Relaxed surfaces of ScZr2N3 (P4/nmm)

Miller indices refer to the conventional cell with roughly a = 3.2 Å, c = 13.7 Å. A slab's termination, or an adsorbate's site, needn't be the most stable one. Unless it was free, the lattice is the bulk crystal's, which may come from another functional.

A (001) slab (6 N, 2 Sc and 4 Zr atoms), relaxed in r2SCAN with the first 4 atoms held:
12
Lattice="3.2233 0 0 0 3.2233 0 0 0 26.3489" pbc="T T F"
N 0.806 0.806 11.99
Sc 2.417 2.417 11.953
Zr 0.806 0.806 14.22
N 2.417 2.417 14.223
N 0.806 0.806 7.477
Zr 2.417 2.417 7.603
N 2.417 2.417 9.707
Sc 0.806 0.806 9.788
N 0.806 0.806 16.54
Zr 2.417 2.417 16.532
Zr 0.806 0.806 18.716
N 2.417 2.417 18.897

A (001) slab (6 N, 2 Sc and 4 Zr atoms), relaxed in r2SCAN:
12
Lattice="3.2233 0 0 0 3.2233 0 0 0 26.3682" pbc="T T F"
N 2.417 2.417 7.439
Zr 0.806 0.806 7.618
N 0.806 0.806 9.831
Zr 2.417 2.417 9.815
Sc 0.806 0.806 12.083
N 2.417 2.417 12.067
N 0.806 0.806 14.301
Sc 2.417 2.417 14.285
N 2.417 2.417 16.537
Zr 0.806 0.806 16.554
Zr 2.417 2.417 18.751
N 0.806 0.806 18.93

A (110) slab (30 N, 10 Sc and 20 Zr atoms), relaxed in r2SCAN:
60
Lattice="4.5584 0 0 0 13.6627 0 0 0 24.1168" pbc="T T F"
N 2.279 5.668 7.407
N 0 7.995 7.407
N 0 3.369 7.487
N 2.279 10.294 7.487
Sc 0 1.1 7.602
N 2.279 1.141 7.553
Zr 2.279 3.373 7.605
Zr 0 5.699 7.596
Zr 2.279 7.963 7.596
Zr 0 10.29 7.605
N 0 12.522 7.553
Sc 2.279 12.563 7.602
N 0 1.128 9.767
Sc 2.279 1.097 9.812
Zr 0 3.378 9.798
N 2.279 3.364 9.76
N 0 5.68 9.778
Zr 2.279 5.692 9.763
Zr 0 7.97 9.763
N 2.279 7.982 9.778
N 0 10.298 9.76
Zr 2.279 10.285 9.798
N 2.279 12.535 9.767
Sc 0 12.565 9.812
Sc 0 1.106 12.058
N 2.279 1.123 12.058
N 0 3.356 12.058
Zr 2.279 3.375 12.058
Zr 0 5.686 12.058
N 2.279 5.689 12.058
N 0 7.974 12.058
Zr 2.279 7.977 12.058
Zr 0 10.288 12.058
N 2.279 10.307 12.058
N 0 12.539 12.058
Sc 2.279 12.556 12.058
N 0 1.128 14.349
Sc 2.279 1.097 14.305
Zr 0 3.378 14.319
N 0 5.68 14.339
N 2.279 7.982 14.339
Zr 2.279 10.285 14.319
N 2.279 12.535 14.349
Sc 0 12.565 14.305
N 2.279 3.364 14.357
Zr 2.279 5.692 14.354
Zr 0 7.97 14.354
N 0 10.298 14.357
Sc 0 1.1 16.514
Zr 2.279 3.373 16.512
Zr 0 5.699 16.521
Zr 2.279 7.963 16.521
Zr 0 10.29 16.512
Sc 2.279 12.563 16.514
N 2.279 1.141 16.564
N 0 3.369 16.63
N 2.279 10.294 16.63
N 0 12.522 16.564
N 2.279 5.668 16.71
N 0 7.995 16.71

A (111) slab (30 N, 10 Sc and 20 Zr atoms), relaxed in r2SCAN:
60
Lattice="4.5584 0 0 2.2792 13.8515 0 0 0 25.8631" pbc="T T F"
N 2.279 7.551 7.456
Zr 4.558 7.555 7.575
N 4.558 9.648 7.872
Zr 2.279 9.675 8.014
N 2.279 11.848 8.322
Sc 4.558 11.87 8.39
Sc 4.558 0.149 8.74
N 2.279 0.187 8.693
N 4.558 2.371 9.014
Zr 2.279 2.346 9.135
N 2.279 4.59 9.331
Zr 4.558 4.567 9.419
Zr 2.279 6.78 9.579
N 4.558 6.93 9.649
N 2.279 9.233 10.102
Zr 4.558 9.214 10.14
N 4.558 11.446 10.505
Sc 2.279 11.485 10.56
Sc 4.558 13.624 10.925
N 2.279 13.666 10.886
N 2.279 2.007 11.262
Zr 4.558 2.015 11.303
N 4.558 4.287 11.624
Zr 2.279 4.297 11.656
N 2.279 6.565 11.909
Zr 4.558 6.555 11.88
Zr 2.279 8.825 12.354
N 4.558 8.837 12.358
N 2.279 11.047 12.729
Sc 4.558 11.072 12.729
Sc 2.279 13.256 13.134
N 4.558 13.281 13.134
N 4.558 1.64 13.505
Zr 2.279 1.651 13.51
N 2.279 3.911 13.954
Zr 4.558 3.921 13.983
Zr 2.279 6.18 14.207
N 4.558 6.189 14.239
N 2.279 8.469 14.601
Zr 4.558 8.462 14.56
Sc 2.279 10.703 14.938
N 4.558 10.661 14.978
Sc 4.558 12.842 15.303
N 2.279 12.881 15.358
Zr 4.558 1.262 15.723
N 2.279 1.244 15.761
N 4.558 3.546 16.214
Zr 2.279 3.697 16.284
Zr 4.558 5.91 16.444
N 2.279 5.887 16.532
Zr 2.279 8.13 16.728
N 4.558 8.105 16.849
Sc 4.558 10.328 17.123
N 2.279 10.289 17.17
Sc 2.279 12.458 17.474
N 4.558 12.48 17.541
Zr 2.279 0.802 17.849
N 4.558 0.829 17.992
Zr 4.558 2.921 18.289
N 2.279 2.925 18.408
